Relaxed structures from a DFT study of a vacancy of O at the 180° domain wall on (010) in polar orthorhombic (Pca21) Hf0.5Zr0.5O2

They can include metastable forms and reference structures, such as a clean host or a free molecule. Learned potentials proposed many of the starting structures, and made any amorphous part.

The defect with the wall at one place (Hf28O111Zr28), relaxed in r2SCAN+rVV10:
167
Lattice="5.0629 5.2509 0 -5.0629 5.2509 0 0.001 0.0001 35.2089" pbc="T T T"
O -1.27 1.373 0.224
O -3.817 6.506 0.226
O 1.246 6.506 0.226
O -1.27 6.624 0.224
Hf 0.024 2.804 1.159
Zr -2.51 5.074 1.164
Zr 2.553 5.074 1.164
Hf 0.023 8.055 1.159
O 1.903 3.269 2.11
O -0.62 4.558 2.138
O 1.903 8.52 2.11
O -0.62 9.808 2.138
O -0.608 1.93 2.884
O -3.152 5.898 2.908
O 1.911 5.898 2.908
O -0.608 7.181 2.884
Hf 0.046 0.17 3.863
Hf 0.046 5.421 3.863
Zr -2.486 7.703 3.855
Zr 2.577 7.702 3.855
O -1.212 3.858 4.818
O -3.758 4.008 4.816
O 1.304 4.008 4.816
O -1.212 9.109 4.818
O 1.304 1.382 5.237
O -1.212 6.484 5.235
O 3.851 6.484 5.235
O 1.305 6.633 5.237
Hf 0.047 2.794 6.192
Zr -2.484 5.075 6.198
Zr 2.579 5.075 6.198
Hf 0.047 8.045 6.192
O -3.148 3.269 7.144
O 1.915 3.269 7.144
O -0.605 4.553 7.17
O -0.604 9.804 7.169
O -0.614 1.928 7.915
O -3.155 5.891 7.943
O 1.907 5.891 7.943
O -0.614 7.179 7.915
Hf 0.03 0.173 8.896
Hf 0.03 5.424 8.896
Zr -2.503 7.695 8.89
Zr 2.56 7.695 8.889
O 1.254 3.875 9.827
O -1.261 3.992 9.831
O 3.801 3.993 9.829
O 1.254 9.125 9.826
O 1.283 1.367 10.274
O -1.233 6.5 10.275
O 3.83 6.501 10.276
O 1.283 6.617 10.273
Hf -0.009 2.797 11.209
Zr -2.539 5.069 11.214
Zr 2.524 5.068 11.214
Hf -0.009 8.047 11.208
O -1.884 3.265 12.164
O 0.64 4.548 12.191
O -1.885 8.514 12.159
O 0.635 9.802 12.187
O 0.626 1.925 12.934
O 0.629 7.172 12.931
O -1.895 5.891 12.957
O 3.172 5.892 12.957
Hf -0.025 0.164 13.911
Hf -0.028 5.415 13.913
Zr -2.561 7.702 13.905
Zr 2.504 7.694 13.905
O 1.228 3.851 14.883
O -1.281 4.002 14.879
O 3.78 4.009 14.861
O 1.232 9.1 14.865
O -1.284 1.383 15.288
O -3.832 6.477 15.289
O 1.229 6.47 15.286
O -1.285 6.634 15.27
Hf -0.022 2.781 16.249
Zr -2.555 5.072 16.245
Hf -0.029 8.036 16.241
Zr 2.515 5.073 16.257
O -1.863 3.285 17.225
O -1.877 8.524 17.189
O 0.655 9.785 17.226
O 0.664 4.517 17.27
O -1.843 5.918 17.947
O 0.632 1.9 17.978
O 3.172 5.913 17.982
O 0.645 7.167 17.954
Hf 0.003 0.142 18.95
Hf -0.043 5.416 18.932
Zr -2.59 7.701 18.932
Zr 2.516 7.693 18.938
O -1.308 4.037 19.908
O 3.759 4.015 19.91
O 1.217 9.108 19.907
O 1.213 3.798 19.953
O -1.224 1.383 20.316
O 1.215 6.467 20.314
O -1.372 6.654 20.336
Hf -0.075 2.832 21.307
Zr -2.597 5.122 21.26
Zr 2.505 5.075 21.287
Hf -0.048 8.053 21.274
O -1.918 3.293 22.242
O 0.609 9.82 22.245
O 0.648 4.555 22.298
O -1.865 8.559 22.27
O 0.675 1.893 22.931
O -1.883 5.919 23.009
O 3.179 5.931 23.001
O 0.624 7.184 22.983
Hf -0.051 0.169 23.972
Hf -0.051 5.43 23.982
Zr -2.57 7.709 23.972
Zr 2.476 7.718 23.972
O 1.207 3.85 24.948
O -1.31 4.029 24.946
O 1.203 9.113 24.941
O 3.755 4.03 24.95
O -1.306 1.404 25.34
O -3.859 6.481 25.334
O 1.208 6.484 25.347
O -1.31 6.656 25.357
Hf -0.047 2.797 26.314
Zr -2.58 5.092 26.322
Zr 2.483 5.089 26.321
Hf -0.046 8.052 26.319
O -1.886 3.297 27.288
O 3.182 3.298 27.293
O 0.637 4.543 27.316
O 0.639 9.795 27.316
O 0.642 1.915 28.012
O -1.881 5.92 28.042
O 3.184 5.923 28.038
O 0.639 7.168 28.016
Hf -0.042 0.173 29.018
Hf -0.042 5.423 29.017
Zr -2.573 7.712 29.011
Zr 2.489 7.713 29.01
O 1.214 3.857 29.981
O -1.303 4.022 29.979
O 3.76 4.023 29.98
O 1.214 9.109 29.981
O -1.303 1.395 30.388
O -3.85 6.485 30.387
O 1.214 6.485 30.387
O -1.303 6.645 30.389
Hf -0.044 2.799 31.352
Zr -2.575 5.083 31.358
Zr 2.487 5.084 31.358
Hf -0.044 8.05 31.352
O -1.906 3.277 32.306
O 3.157 3.277 32.306
O 0.614 4.558 32.331
O 0.614 9.809 32.331
O 0.628 1.933 33.072
O -1.894 5.899 33.1
O 3.169 5.899 33.1
O 0.628 7.184 33.072
Zr -2.548 7.701 34.049
Zr 2.515 7.701 34.049
Hf -0.018 0.18 34.056
Hf -0.018 5.43 34.056
O -1.24 3.881 34.986
O -3.788 3.999 34.989
O 1.275 3.999 34.989
O -1.24 9.132 34.986

The defect with the wall at one place (Hf28O111Zr28), relaxed in r2SCAN+rVV10:
167
Lattice="5.0629 5.2509 0 -5.0629 5.2509 0 0.001 0.0001 35.2089" pbc="T T T"
O -1.22 1.377 0.221
O -3.768 6.511 0.225
O 1.295 6.511 0.225
O -1.22 6.628 0.222
Hf 0.072 2.808 1.157
Zr -2.462 5.08 1.164
Zr 2.601 5.08 1.163
Hf 0.071 8.06 1.157
O -3.117 3.278 2.111
O 1.949 3.276 2.107
O -0.575 4.562 2.139
O -0.575 9.814 2.137
O -0.561 1.937 2.881
O -3.107 5.904 2.907
O 1.953 5.908 2.904
O -0.565 7.188 2.881
Hf 0.092 0.174 3.861
Hf 0.09 5.431 3.86
Zr -2.443 7.711 3.853
Zr 2.623 7.711 3.855
O -1.172 3.868 4.828
O -3.712 4.021 4.829
O 1.346 4.021 4.81
O -1.169 9.112 4.817
O -1.168 1.235 5.22
O -1.17 6.486 5.232
O -3.715 6.645 5.238
O 1.35 6.649 5.237
Hf 0.087 2.804 6.187
Zr -2.446 5.095 6.205
Zr 2.622 5.086 6.199
Hf 0.083 8.048 6.197
O 1.923 3.297 7.148
O -3.139 3.305 7.186
O -0.596 4.543 7.199
O -0.582 9.801 7.176
O -0.608 1.913 7.878
O -3.124 5.928 7.95
O 1.945 5.911 7.932
O -0.563 7.162 7.897
Hf 0.109 0.176 8.883
Hf 0.083 5.433 8.893
Zr -2.468 7.73 8.895
Zr 2.637 7.715 8.877
O -1.151 3.842 9.858
O 1.358 4.014 9.859
O -3.703 4.072 9.891
O -1.15 9.112 9.863
O -1.078 1.225 10.283
O -1.213 6.488 10.259
O 1.365 6.656 10.263
Hf 0.119 2.774 11.212
Zr -2.413 5.063 11.249
Zr 2.643 5.075 11.232
Hf 0.091 8.052 11.23
O -3.132 3.275 12.215
O 1.97 3.253 12.167
O -0.539 4.532 12.215
O -0.596 9.771 12.248
O -0.576 1.911 12.929
O -3.15 5.926 12.924
O -0.577 7.147 12.922
O 1.957 5.895 12.957
Hf 0.101 0.168 13.931
Hf 0.114 5.41 13.928
Zr -2.418 7.706 13.916
Zr 2.642 7.702 13.921
O -1.146 3.846 14.894
O -3.693 4.023 14.896
O 1.373 4.013 14.889
O -1.147 9.094 14.903
O -1.147 1.219 15.302
O -1.149 6.47 15.289
O -3.691 6.644 15.291
O 1.368 6.641 15.295
Hf 0.108 2.787 16.264
Zr -2.423 5.081 16.271
Zr 2.639 5.077 16.274
Hf 0.109 8.039 16.265
O -3.118 3.286 17.239
O 1.942 3.286 17.24
O -0.574 4.533 17.263
O -0.578 9.783 17.269
O -0.578 1.909 17.965
O -3.123 5.913 17.99
O 1.942 5.913 17.991
O -0.581 7.157 17.962
Hf 0.102 0.165 18.968
Hf 0.102 5.415 18.967
Zr -2.429 7.705 18.961
Zr 2.635 7.706 18.96
O -1.153 3.851 19.93
O -3.699 4.016 19.929
O 1.364 4.016 19.929
O -1.153 9.101 19.932
O -1.153 1.228 20.337
O -1.152 6.478 20.336
O -3.699 6.639 20.339
O 1.363 6.639 20.338
Hf 0.105 2.794 21.301
Zr -2.426 5.078 21.309
Zr 2.636 5.078 21.309
Hf 0.105 8.045 21.301
O -3.096 3.273 22.255
O 1.967 3.273 22.256
O -0.552 4.554 22.28
O -0.552 9.804 22.28
O -0.566 1.929 23.022
O -3.107 5.896 23.05
O 1.956 5.896 23.05
O -0.567 7.18 23.021
Hf 0.08 0.177 24.005
Hf 0.08 5.428 24.005
Zr -2.453 7.699 23.999
Zr 2.61 7.699 23.999
O 1.302 3.88 24.936
O -1.214 3.998 24.938
O 3.849 3.998 24.938
O 1.302 9.131 24.936
O -1.185 1.254 25.385
O -1.185 6.505 25.385
O -3.733 6.623 25.381
O 1.33 6.623 25.381
Hf 0.037 2.804 26.317
Zr -2.493 5.074 26.323
Zr 2.571 5.074 26.323
Hf 0.037 8.055 26.317
O -1.841 3.27 27.268
O -4.382 4.559 27.296
O 0.681 4.559 27.296
O -1.841 8.521 27.268
O 0.67 1.932 28.041
O 0.669 7.183 28.042
O -1.85 5.9 28.067
O 3.213 5.9 28.067
Hf 0.016 0.174 29.021
Hf 0.016 5.425 29.02
Zr -2.515 7.706 29.014
Zr 2.547 7.706 29.014
O 1.274 3.863 29.976
O -1.243 4.013 29.974
O 3.82 4.013 29.974
O 1.274 9.114 29.976
O -1.242 1.387 30.395
O -3.789 6.489 30.393
O 1.274 6.489 30.393
O -1.242 6.638 30.395
Hf 0.015 2.801 31.349
Hf 0.015 8.052 31.349
Zr -2.516 5.081 31.357
Zr 2.546 5.081 31.357
O -1.852 3.276 32.302
O -4.396 4.56 32.327
O 0.666 4.561 32.327
O -1.852 8.527 32.302
O 0.677 1.936 33.073
O -1.845 5.899 33.101
O 3.218 5.899 33.101
O 0.677 7.187 33.073
Zr -2.498 7.704 34.048
Zr 2.565 7.704 34.048
Hf 0.033 0.182 34.053
Hf 0.033 5.434 34.053
O -1.191 3.885 34.985
O -3.738 4.003 34.988
O 1.325 4.003 34.987
O -1.191 9.136 34.984

The defect with the wall at one place (Hf28O111Zr28), relaxed in r2SCAN+rVV10:
167
Lattice="5.0629 5.2509 0 -5.0629 5.2509 0 0.001 0.0001 35.2089" pbc="T T T"
O -1.265 1.369 0.225
O -3.812 6.502 0.227
O 1.251 6.502 0.227
O -1.265 6.62 0.225
Hf 0.029 2.8 1.16
Zr -2.505 5.07 1.166
Zr 2.558 5.07 1.166
Hf 0.029 8.051 1.16
O 1.907 3.265 2.111
O -0.615 4.554 2.14
O 1.908 8.516 2.111
O -0.615 9.805 2.139
O -0.603 1.926 2.885
O -3.148 5.895 2.909
O 1.915 5.894 2.91
O -0.603 7.177 2.885
Hf 0.05 0.167 3.864
Hf 0.05 5.417 3.865
Zr -2.481 7.699 3.857
Zr 2.582 7.699 3.857
O -1.207 3.855 4.82
O -3.753 4.005 4.816
O 1.309 4.005 4.818
O -1.208 9.106 4.819
O 1.309 1.379 5.239
O -1.208 6.48 5.236
O 3.855 6.481 5.236
O 1.309 6.629 5.239
Hf 0.051 2.791 6.194
Zr -2.48 5.072 6.201
Zr 2.584 5.072 6.199
Hf 0.052 8.042 6.193
O -3.141 3.264 7.144
O 1.918 3.268 7.148
O -0.602 4.549 7.172
O -0.597 9.803 7.167
O -0.611 1.925 7.917
O -3.151 5.889 7.947
O 1.912 5.887 7.946
O -0.609 7.176 7.913
Hf 0.035 0.171 8.896
Hf 0.035 5.419 8.897
Zr -2.498 7.695 8.893
Zr 2.563 7.688 8.892
O 1.255 3.873 9.836
O -1.254 3.982 9.838
O 3.808 3.992 9.819
O 1.259 9.119 9.819
O 1.286 1.365 10.281
O -1.231 6.492 10.264
O 3.835 6.498 10.282
O 1.284 6.612 10.28
Hf -0.006 2.79 11.214
Zr -2.536 5.062 11.209
Zr 2.533 5.064 11.22
Hf -0.012 8.045 11.206
O -1.898 8.501 12.129
O -1.883 3.263 12.168
O 0.644 4.536 12.213
O 0.636 9.802 12.169
O -1.871 5.898 12.935
O 0.615 7.184 12.942
O 0.607 1.915 12.963
O 3.143 5.895 12.967
Hf 0 0.145 13.914
Hf -0.044 5.419 13.899
Zr -2.59 7.694 13.898
Zr 2.514 7.689 13.905
O 1.215 3.805 14.909
O -1.305 4.028 14.866
O 3.762 4.007 14.867
O 1.22 9.115 14.864
O -1.221 1.377 15.285
O 1.218 6.471 15.283
O -1.368 6.648 15.304
Zr -2.594 5.119 16.222
Zr 2.509 5.073 16.247
Hf -0.045 8.053 16.235
Hf -0.069 2.831 16.265
O -1.916 3.29 17.201
O -1.866 8.557 17.229
O 0.609 9.819 17.206
O 0.647 4.555 17.256
O 0.673 1.893 17.894
O 0.622 7.185 17.947
O -1.886 5.916 17.972
O 3.177 5.928 17.964
Hf -0.051 0.168 18.933
Hf -0.051 5.429 18.943
Zr -2.57 7.707 18.933
Zr 2.476 7.717 18.933
O 1.207 3.849 19.908
O -1.309 4.028 19.907
O 3.755 4.029 19.911
O 1.204 9.112 19.902
O -1.306 1.404 20.301
O -3.858 6.48 20.295
O 1.209 6.483 20.308
O -1.309 6.655 20.318
Hf -0.046 2.796 21.275
Zr -2.58 5.091 21.283
Zr 2.484 5.088 21.282
Hf -0.045 8.051 21.279
O -1.882 3.297 22.251
O 0.641 4.54 22.279
O -1.877 8.55 22.256
O 0.643 9.791 22.279
O 0.644 1.912 22.971
O -1.879 5.92 23.001
O 3.186 5.923 22.997
O 0.641 7.165 22.975
Hf -0.044 0.17 23.979
Hf -0.044 5.42 23.978
Zr -2.575 7.713 23.972
Zr 2.487 7.714 23.971
O 1.211 3.851 24.949
O -1.305 4.027 24.947
O 3.758 4.027 24.948
O 1.211 9.102 24.948
O -1.304 1.401 25.345
O -3.851 6.477 25.344
O 1.212 6.476 25.344
O -1.304 6.652 25.346
Hf -0.042 2.794 26.317
Zr -2.574 5.086 26.324
Zr 2.488 5.087 26.324
Hf -0.042 8.045 26.317
O -1.878 3.292 27.291
O 0.643 4.538 27.318
O -1.878 8.543 27.291
O 0.643 9.789 27.318
O 0.646 1.911 28.015
O -1.874 5.918 28.041
O 3.189 5.918 28.041
O 0.646 7.162 28.015
Hf -0.036 0.168 29.019
Hf -0.036 5.419 29.019
Zr -2.568 7.709 29.012
Zr 2.495 7.709 29.012
O 1.219 3.853 29.983
O -1.297 4.019 29.98
O 3.765 4.019 29.98
O 1.219 9.104 29.983
O -1.298 1.391 30.39
O -3.844 6.481 30.388
O 1.219 6.481 30.388
O -1.298 6.642 30.39
Hf -0.039 2.795 31.354
Zr -2.57 5.079 31.36
Zr 2.493 5.079 31.36
Hf -0.039 8.046 31.354
O -1.9 3.273 32.307
O 0.619 4.554 32.332
O -1.9 8.524 32.307
O 0.619 9.805 32.332
O 0.633 1.929 33.073
O -1.889 5.895 33.101
O 3.174 5.895 33.102
O 0.633 7.18 33.073
Hf -0.013 0.176 34.057
Hf -0.013 5.427 34.057
Zr -2.543 7.698 34.051
Zr 2.52 7.698 34.051
O -1.235 3.877 34.987
O -3.783 3.995 34.99
O 1.28 3.995 34.991
O -1.235 9.128 34.987

The defect with the wall at one place (Hf28O111Zr28), relaxed in r2SCAN+rVV10:
167
Lattice="5.0629 5.2509 0 -5.0629 5.2509 0 0.001 0.0001 35.2089" pbc="T T T"
O -1.269 1.371 0.224
O -3.817 6.505 0.227
O 1.246 6.505 0.227
O -1.269 6.622 0.224
Hf 0.023 2.802 1.161
Zr -2.51 5.074 1.167
Zr 2.553 5.074 1.167
Hf 0.023 8.053 1.161
O 1.898 3.27 2.114
O -0.624 4.556 2.142
O 1.898 8.521 2.114
O -0.624 9.807 2.142
O -0.612 1.929 2.884
O -3.156 5.899 2.909
O 1.907 5.899 2.909
O -0.613 7.18 2.884
Hf 0.044 0.17 3.865
Hf 0.044 5.421 3.865
Zr -2.488 7.705 3.858
Zr 2.575 7.705 3.858
O -1.214 3.856 4.827
O -3.761 4.015 4.825
O 1.302 4.015 4.824
O -1.214 9.107 4.826
O 1.301 1.391 5.236
O -1.216 6.479 5.234
O 3.847 6.479 5.233
O 1.301 6.643 5.235
Hf 0.04 2.792 6.198
Zr -2.492 5.082 6.206
Zr 2.571 5.082 6.205
Hf 0.039 8.044 6.199
O 1.883 3.287 7.168
O -0.639 4.538 7.198
O 1.88 8.54 7.172
O -0.64 9.79 7.196
O -0.639 1.913 7.9
O -3.183 5.913 7.928
O 1.877 5.916 7.925
O -0.641 7.164 7.901
Hf 0.038 0.165 8.901
Hf 0.037 5.42 8.901
Zr -2.495 7.707 8.894
Zr 2.57 7.705 8.895
O 1.297 4.015 9.85
O -1.222 3.858 9.865
O -3.763 4.014 9.865
O -1.219 9.103 9.861
O 1.299 1.383 10.277
O -1.218 6.482 10.274
O 3.846 6.481 10.265
O 1.301 6.636 10.277
Hf 0.041 2.799 11.228
Zr -2.493 5.081 11.243
Zr 2.576 5.074 11.241
Hf 0.041 8.046 11.236
O -3.147 3.269 12.191
O 1.901 3.272 12.165
O -0.609 4.556 12.212
O -0.599 9.809 12.201
O -0.631 1.928 12.945
O -3.159 5.892 13.007
O 1.91 5.88 13
O -0.599 7.171 12.959
Hf 0.034 0.184 13.937
Hf 0.012 5.437 13.93
Zr -2.535 7.703 13.927
Zr 2.559 7.701 13.925
O 1.245 3.838 14.884
O -1.266 4.003 14.861
O 3.792 4.005 14.871
O 1.25 9.142 14.865
O -1.18 1.255 15.327
O -1.31 6.519 15.316
O 1.269 6.619 15.314
Hf -0.007 2.8 16.229
Hf -0.024 8.063 16.238
Zr -2.541 5.069 16.255
Zr 2.524 5.07 16.253
O -1.903 3.253 17.186
O 0.636 4.562 17.224
O -1.885 8.529 17.203
O 0.623 9.81 17.214
O 0.662 1.901 17.913
O -1.891 5.892 17.998
O 3.165 5.899 17.991
O 0.609 7.188 17.967
Hf -0.037 0.167 18.941
Hf -0.033 5.42 18.942
Zr -2.559 7.697 18.938
Zr 2.488 7.706 18.935
O 1.222 3.847 19.902
O -1.294 4.014 19.903
O 3.77 4.014 19.906
O 1.22 9.109 19.905
O -1.291 1.393 20.308
O -3.842 6.478 20.301
O 1.224 6.477 20.313
O -1.293 6.641 20.323
Hf -0.032 2.792 21.275
Zr -2.564 5.082 21.283
Zr 2.5 5.081 21.282
Hf -0.031 8.043 21.278
O -1.87 3.291 22.251
O 0.652 4.535 22.277
O -1.868 8.542 22.254
O 0.652 9.787 22.278
O 0.651 1.909 22.974
O -1.872 5.914 23.003
O 3.193 5.917 22.999
O 0.649 7.161 22.977
Hf -0.034 0.166 23.978
Hf -0.035 5.416 23.978
Zr -2.566 7.708 23.972
Zr 2.496 7.709 23.971
O 1.219 3.847 24.948
O -1.297 4.022 24.947
O 3.766 4.023 24.947
O 1.219 9.099 24.949
O -1.296 1.397 25.345
O -3.843 6.473 25.345
O 1.22 6.473 25.344
O -1.296 6.647 25.347
Hf -0.035 2.791 26.317
Zr -2.567 5.083 26.324
Zr 2.496 5.083 26.324
Hf -0.035 8.042 26.317
O -1.872 3.289 27.291
O 0.648 4.536 27.318
O -1.872 8.54 27.291
O 0.648 9.786 27.318
O 0.65 1.909 28.015
O -1.87 5.916 28.041
O 3.193 5.916 28.041
O 0.65 7.16 28.015
Hf -0.033 0.166 29.019
Hf -0.033 5.417 29.019
Zr -2.565 7.707 29.012
Zr 2.497 7.708 29.012
O 1.221 3.852 29.983
O -1.296 4.018 29.981
O 3.767 4.018 29.98
O 1.22 9.103 29.983
O -1.296 1.39 30.389
O -3.843 6.48 30.388
O 1.22 6.48 30.388
O -1.296 6.641 30.39
Hf -0.038 2.795 31.353
Zr -2.57 5.079 31.36
Zr 2.493 5.079 31.36
Hf -0.038 8.046 31.353
O -1.901 3.273 32.307
O 0.618 4.554 32.332
O -1.901 8.524 32.307
O 0.618 9.805 32.332
O 0.631 1.929 33.073
O -1.891 5.896 33.101
O 3.172 5.896 33.101
O 0.631 7.18 33.073
Hf -0.016 0.177 34.057
Hf -0.016 5.428 34.057
Zr -2.546 7.699 34.051
Zr 2.517 7.7 34.051
O -1.239 3.879 34.989
O -3.787 3.997 34.991
O 1.276 3.997 34.991
O -1.239 9.13 34.988

The defect with the wall at one place (Hf28O111Zr28), relaxed in r2SCAN+rVV10:
167
Lattice="5.0629 5.2509 0 -5.0629 5.2509 0 0.001 0.0001 35.2089" pbc="T T T"
O -1.216 1.373 0.22
O -3.764 6.507 0.223
O 1.299 6.507 0.223
O -1.216 6.624 0.22
Hf 0.075 2.805 1.156
Zr -2.458 5.076 1.163
Zr 2.605 5.076 1.163
Hf 0.075 8.056 1.156
O -3.113 3.274 2.11
O 1.95 3.274 2.11
O -0.572 4.558 2.138
O -0.572 9.809 2.138
O -0.561 1.933 2.879
O -3.104 5.902 2.905
O 1.958 5.903 2.904
O -0.561 7.184 2.879
Hf 0.095 0.174 3.859
Hf 0.095 5.425 3.86
Zr -2.436 7.709 3.853
Zr 2.627 7.709 3.853
O -1.164 3.86 4.824
O -3.71 4.019 4.821
O 1.353 4.02 4.821
O -1.163 9.111 4.822
O -1.165 1.232 5.229
O -1.165 6.482 5.229
O -3.711 6.647 5.231
O 1.351 6.648 5.231
Hf 0.09 2.797 6.194
Zr -2.442 5.087 6.201
Zr 2.621 5.088 6.201
Hf 0.089 8.048 6.194
O -3.137 3.296 7.17
O 1.929 3.295 7.166
O -0.594 4.541 7.197
O -0.593 9.793 7.194
O -0.591 1.917 7.894
O -3.135 5.92 7.922
O 1.926 5.923 7.919
O -0.594 7.169 7.894
Hf 0.09 0.169 8.896
Hf 0.088 5.426 8.895
Zr -2.444 7.714 8.889
Zr 2.622 7.714 8.89
O -1.171 3.861 9.87
O -3.71 4.027 9.871
O 1.348 4.027 9.852
O -1.168 9.105 9.86
O -1.166 1.231 10.255
O -1.167 6.482 10.265
O -3.712 6.649 10.27
O 1.352 6.653 10.269
Hf 0.089 2.803 11.227
Zr -2.443 5.095 11.244
Zr 2.623 5.086 11.238
Hf 0.085 8.047 11.237
O -3.137 3.303 12.223
O 1.926 3.295 12.186
O -0.593 4.542 12.237
O -0.579 9.801 12.215
O -0.608 1.913 12.918
O -0.565 7.16 12.936
O -3.125 5.926 12.989
O 1.943 5.911 12.97
Hf 0.105 0.177 13.923
Hf 0.08 5.432 13.932
Zr -2.47 7.727 13.933
Zr 2.633 7.714 13.917
O -1.154 3.846 14.89
O 1.355 4.009 14.89
O -3.705 4.064 14.921
O -1.153 9.115 14.894
O -1.082 1.23 15.325
O -1.217 6.493 15.302
O 1.362 6.647 15.305
Hf 0.119 2.778 16.247
Zr -2.414 5.056 16.284
Zr 2.644 5.068 16.266
Hf 0.092 8.053 16.263
O 1.998 3.231 17.178
O -3.101 3.253 17.224
O -0.51 4.55 17.226
O -0.563 9.79 17.256
O -0.557 1.929 17.986
O -3.126 5.901 17.989
O 1.977 5.871 18.016
O -0.559 7.167 17.981
Hf 0.079 0.176 18.967
Hf 0.093 5.419 18.963
Zr -2.443 7.692 18.954
Zr 2.618 7.69 18.958
O 1.31 3.869 19.888
O -1.207 3.992 19.893
O 1.309 9.126 19.895
O -1.208 9.241 19.902
O -1.18 6.499 20.339
O -3.722 6.615 20.338
O 1.337 6.614 20.339
O -1.177 1.247 20.35
Hf 0.046 2.796 21.273
Zr -2.485 5.067 21.28
Zr 2.578 5.066 21.284
Hf 0.045 8.048 21.274
O -1.829 3.265 22.227
O -1.831 8.515 22.23
O -4.372 4.549 22.258
O 0.691 4.55 22.254
O 0.678 1.923 22.997
O -1.841 5.894 23.023
O 3.221 5.893 23.025
O 0.679 7.174 22.997
Hf 0.021 0.165 23.979
Hf 0.021 5.416 23.977
Zr -2.51 7.699 23.973
Zr 2.553 7.7 23.971
O 1.278 3.851 24.94
O -1.238 4.011 24.939
O 3.825 4.01 24.94
O 1.278 9.102 24.941
O -3.784 6.474 25.348
O 1.279 6.475 25.347
O -1.236 6.638 25.35
O -1.237 1.388 25.35
Hf 0.024 2.789 26.311
Zr -2.508 5.078 26.319
Zr 2.555 5.078 26.319
Hf 0.024 8.04 26.312
O -1.818 3.285 27.285
O -4.361 4.534 27.312
O 0.702 4.535 27.312
O -1.818 8.536 27.285
O 0.702 1.909 28.014
O -1.818 5.912 28.04
O 3.244 5.912 28.04
O 0.702 7.16 28.014
Hf 0.022 0.165 29.014
Hf 0.022 5.416 29.014
Zr -2.51 7.705 29.008
Zr 2.553 7.705 29.008
O 1.276 3.851 29.978
O -1.241 4.016 29.976
O 3.822 4.016 29.976
O 1.276 9.102 29.978
O -1.241 1.388 30.386
O -3.788 6.48 30.384
O 1.275 6.48 30.384
O -1.241 6.639 30.386
Hf 0.016 2.795 31.348
Hf 0.016 8.046 31.348
Zr -2.515 5.078 31.356
Zr 2.548 5.078 31.356
O -1.847 3.273 32.303
O -4.391 4.555 32.327
O 0.672 4.555 32.327
O -1.847 8.524 32.303
O 0.685 1.93 33.069
O -1.838 5.897 33.097
O 3.225 5.897 33.097
O 0.684 7.181 33.069
Zr -2.493 7.701 34.047
Zr 2.57 7.701 34.047
Hf 0.037 0.178 34.052
Hf 0.037 5.429 34.052
O -1.187 3.881 34.984
O -3.734 3.999 34.987
O 1.329 3.999 34.987
O -1.187 9.132 34.984
